Relaxed structures from a DFT study of a free-standing 0.45 nm diameter [001] nanowire of TiAl (P4/mmm); indices of the four-atom cell, 4 atoms per repeat

They can include metastable forms, forms that only their symmetry keeps from distorting, and reference structures, such as a clean host or a free molecule. Many lattices were held, and may come from another functional.

A wire (2 Al and 2 Ti atoms), relaxed in PBEsol:
4
Lattice="4.0631 0 0 0 13.8 0 0 -6.9 11.9512" pbc="T F F"
Al 0.027 3.396 4.68
Ti 2.058 4.642 5.926
Ti 2.056 2.257 6.025
Al 0.024 3.504 7.271

A wire (2 Al and 2 Ti atoms), relaxed in r2SCAN:
4
Lattice="4.0631 0 0 0 13.8 0 0 -6.9 11.9512" pbc="T F F"
Al 0 3.45 4.679
Ti 2.032 2.233 5.976
Ti 2.032 4.667 5.976
Al 0 3.45 7.272

A wire (2 Al and 2 Ti atoms, net moment 2.5 μB), relaxed in r2SCAN:
4
Lattice="4.0631 0 0 0 13.8 0 0 -6.9 11.9512" pbc="T F F"
Al 0 3.45 4.657
Ti 2.032 2.26 5.976
Ti 2.032 4.64 5.975
Al 0 3.45 7.294
